Relaxed surfaces of MgAlHf2N4 (P4/mmm)

Miller indices refer to the conventional cell with roughly a = 4.4 Å, c = 4.3 Å. A slab's termination, or an adsorbate's site, needn't be the most stable one. Unless it was free, the lattice is the bulk crystal's, which may come from another functional.

A (100) slab (3 Al, 6 Hf, 3 Mg and 12 N atoms), relaxed in r2SCAN with the first 8 atoms held:
24
Lattice="4.3934 0 0 0 4.4024 0 0 0 26.0059" pbc="T T F"
Mg 0 0 11.902
N 2.197 0 11.902
N 0 2.201 11.902
Hf 2.197 2.201 11.902
N 0 0 14.104
Hf 2.197 0 14.104
Al 0 2.201 14.104
N 2.197 2.201 14.104
N 2.197 0 7.429
Mg 0 0 7.558
Hf 2.197 2.201 7.557
N 0 2.201 7.712
N 0 0 9.74
Hf 2.197 0 9.705
Al 0 2.201 9.694
N 2.197 2.201 9.688
Mg 0 0 16.276
N 2.197 0 16.347
N 0 2.201 16.279
Hf 2.197 2.201 16.297
Al 0 2.201 18.301
N 0 0 18.523
Hf 2.197 0 18.455
N 2.197 2.201 18.558

A (001) slab (3 Al, 6 Hf, 3 Mg and 12 N atoms), relaxed in r2SCAN with the first 8 atoms held:
24
Lattice="4.4024 0 0 0 4.4024 0 0 0 25.9835" pbc="T T F"
Mg 0 0 11.893
N 2.201 0 11.893
N 0 2.201 11.893
Al 2.201 2.201 11.893
N 0 0 14.09
Hf 2.201 0 14.09
Hf 0 2.201 14.09
N 2.201 2.201 14.09
Mg 0 0 7.385
N 2.201 0 7.521
N 0 2.201 7.521
Al 2.201 2.201 7.542
Hf 2.201 0 9.645
Hf 0 2.201 9.645
N 0 0 9.717
N 2.201 2.201 9.729
Mg 0 0 16.259
N 2.201 0 16.32
N 0 2.201 16.32
Al 2.201 2.201 16.289
N 2.201 2.201 18.32
Hf 2.201 0 18.392
Hf 0 2.201 18.392
N 0 0 18.614

A (110) slab (4 Al, 8 Hf, 4 Mg and 16 N atoms), relaxed in r2SCAN:
32
Lattice="4.3934 0 0 0 6.2259 0 0 0 27.4518" pbc="T T F"
Hf 2.197 4.694 7.681
N 0 4.854 7.685
Mg 0 3.118 9.049
N 2.197 3.164 8.987
N 2.197 6.107 9.086
Al 0 5.982 9.226
N 0 1.368 10.284
Hf 2.197 1.527 10.466
N 0 4.571 10.749
Hf 2.197 4.633 10.729
N 2.197 0.036 12.127
Mg 0 0.072 12.127
N 2.197 3.091 12.146
Al 0 3.32 12.36
Hf 2.197 1.606 13.668
N 0 1.652 13.655
Hf 2.197 4.719 13.784
N 0 4.765 13.797
Al 0 0.207 15.092
N 2.197 3.149 15.325
Mg 0 3.185 15.325
N 2.197 6.204 15.306
N 0 1.458 16.703
Hf 2.197 1.52 16.723
Hf 2.197 4.64 16.986
N 0 4.481 17.168
Al 0 2.869 18.225
Mg 0 0.005 18.402
N 2.197 2.995 18.366
N 2.197 0.051 18.465
Hf 2.197 1.581 19.771
N 0 1.741 19.767
